Relaxed structures from a DFT study of CH2CCH adsorbed on W(110)

They can include metastable forms and reference structures, such as a clean host or a free molecule. Learned potentials proposed many of the starting structures, and made any amorphous part.

A slab (C3H3W64), relaxed in rev-vdW-DF2 with the first 32 atoms held:
70
Lattice="10.9878 0 0 -3.6626 10.3594 0 0 0 22.5" pbc="T T F"
W 0 0 6
W 2.747 0 6
W 5.494 0 6
W 8.241 0 6
W -0.916 2.59 6
W 1.831 2.59 6
W 4.578 2.59 6
W 7.325 2.59 6
W -1.831 5.18 6
W 0.916 5.18 6
W 3.663 5.18 6
W 6.41 5.18 6
W -2.747 7.769 6
W 0 7.769 6
W 2.747 7.769 6
W 5.494 7.769 6
W 0.916 1.295 8.243
W 3.663 1.295 8.243
W 6.41 1.295 8.243
W 9.156 1.295 8.243
W 0 3.885 8.243
W 2.747 3.885 8.243
W 5.494 3.885 8.243
W 8.241 3.885 8.243
W -0.916 6.475 8.243
W 1.831 6.475 8.243
W 4.578 6.475 8.243
W 7.325 6.475 8.243
W -1.831 9.064 8.243
W 0.916 9.064 8.243
W 3.663 9.064 8.243
W 6.41 9.064 8.243
W 0.001 0.015 10.483
W -0.908 2.605 10.466
W 1.835 2.59 10.491
W 4.581 2.588 10.487
W 7.334 2.585 10.501
W 0.914 5.181 10.494
W 3.664 5.176 10.491
W 6.413 5.178 10.486
W 9.153 5.183 10.489
W -0.004 7.771 10.489
W 2.735 7.758 10.466
W 5.48 7.764 10.483
W 8.232 7.776 10.494
W -0.913 10.356 10.486
W 1.839 10.352 10.501
W 4.587 10.353 10.508
W 0.928 1.295 12.639
W -0.014 3.867 12.644
W 1.843 6.494 12.644
W 4.582 6.463 12.639
W 3.674 1.298 12.655
W 6.396 1.304 12.707
W 9.174 1.316 12.699
W 2.744 3.887 12.66
W 5.495 3.873 12.656
W 8.227 3.901 12.658
W -0.909 6.47 12.655
W 7.332 6.455 12.662
W 3.648 9.041 12.699
W 6.459 9.029 12.745
W -1.81 9.065 12.662
W 0.896 9.072 12.659
C 7.653 0.416 14.218
C 5.156 9.95 14.163
C 6.138 9.255 14.971
H 7.277 0.684 15.22
H 5.81 8.362 15.511
H 6.871 9.861 15.512

A slab (C3H3W64), relaxed in rev-vdW-DF2 with the first 32 atoms held:
70
Lattice="10.9878 0 0 -3.6626 10.3594 0 0 0 22.5" pbc="T T F"
W 0 0 6
W 2.747 0 6
W 5.494 0 6
W 8.241 0 6
W -0.916 2.59 6
W 1.831 2.59 6
W 4.578 2.59 6
W 7.325 2.59 6
W -1.831 5.18 6
W 0.916 5.18 6
W 3.663 5.18 6
W 6.41 5.18 6
W -2.747 7.769 6
W 0 7.769 6
W 2.747 7.769 6
W 5.494 7.769 6
W 0.916 1.295 8.243
W 3.663 1.295 8.243
W 6.41 1.295 8.243
W 9.156 1.295 8.243
W 0 3.885 8.243
W 2.747 3.885 8.243
W 5.494 3.885 8.243
W 8.241 3.885 8.243
W -0.916 6.475 8.243
W 1.831 6.475 8.243
W 4.578 6.475 8.243
W 7.325 6.475 8.243
W -1.831 9.064 8.243
W 0.916 9.064 8.243
W 3.663 9.064 8.243
W 6.41 9.064 8.243
W 8.241 0.001 10.484
W 1.831 2.581 10.489
W 4.575 2.604 10.48
W 7.323 2.591 10.481
W 10.065 2.597 10.483
W -1.833 5.186 10.486
W 0.931 5.173 10.505
W 3.663 5.182 10.482
W 6.413 5.183 10.494
W -2.741 7.77 10.496
W -0.003 7.766 10.496
W 2.748 7.762 10.49
W 5.492 7.767 10.496
W 7.315 10.348 10.475
W -0.919 10.355 10.5
W 1.84 10.352 10.479
W -0.071 3.933 12.643
W 5.489 3.875 12.636
W 4.568 6.449 12.649
W 6.401 9.076 12.646
W 3.771 1.214 12.663
W 0.816 1.349 12.682
W 6.413 1.276 12.656
W 9.149 1.305 12.659
W 8.231 3.895 12.658
W -0.915 6.514 12.67
W 1.832 6.454 12.669
W 7.343 6.506 12.654
W 0.983 9.008 12.662
W -1.805 9.146 12.724
W 3.671 9.06 12.661
W 2.72 3.803 12.824
C 2.3 2.009 14.13
C 2.266 0.544 14.164
C 2.534 3.173 14.972
H 2.279 0.06 15.151
H 1.67 3.591 15.504
H 3.451 3.18 15.573
